Relaxed structures from a DFT study of gaseous Si(vinyl)Cl2; name: dichloro(vinyl)silicon

They can include metastable forms and fragments. An ion may have rearranged or come apart. Learned potentials proposed many of the starting structures.

The neutral form of Si(vinyl)Cl2 (2 C, 2 Cl, 3 H and 1 Si atoms, doublet), relaxed in ωB97X-D3(BJ):
8
pbc="F F F"
Si -0.236 0.57 -1.358
C 0.674 -0.553 1.051
C -0.139 -0.677 0.004
H 0.735 -1.32 1.818
H 1.301 0.323 1.187
H -0.748 -1.572 -0.102
Cl -2.202 0.892 -1.848
Cl 0.614 2.337 -0.751

The cation of Si(vinyl)Cl2 (2 C, 2 Cl, 3 H and 1 Si atoms, charge +1, singlet), relaxed in ωB97X-D3(BJ):
8
pbc="F F F"
Si -0.715 0.693 -0.874
C 0.757 -0.493 1.073
C 0.165 -0.667 -0.118
H 1.294 -1.306 1.553
H 0.729 0.451 1.608
H 0.204 -1.617 -0.642
Cl -0.834 2.44 0.005
Cl -1.6 0.499 -2.606

The anion of Si(vinyl)Cl2 (2 C, 2 Cl, 3 H and 1 Si atoms, charge -1, singlet), relaxed in ωB97X-D3(BJ):
8
pbc="F F F"
Si 0.672 -0.193 1.387
C -0.21 -0.81 -1.245
C -0.175 0.128 -0.3
H 0.245 -1.787 -1.077
H -0.685 -0.663 -2.215
H -0.643 1.093 -0.505
Cl -1.035 0.541 2.588
Cl 1.831 1.691 1.366
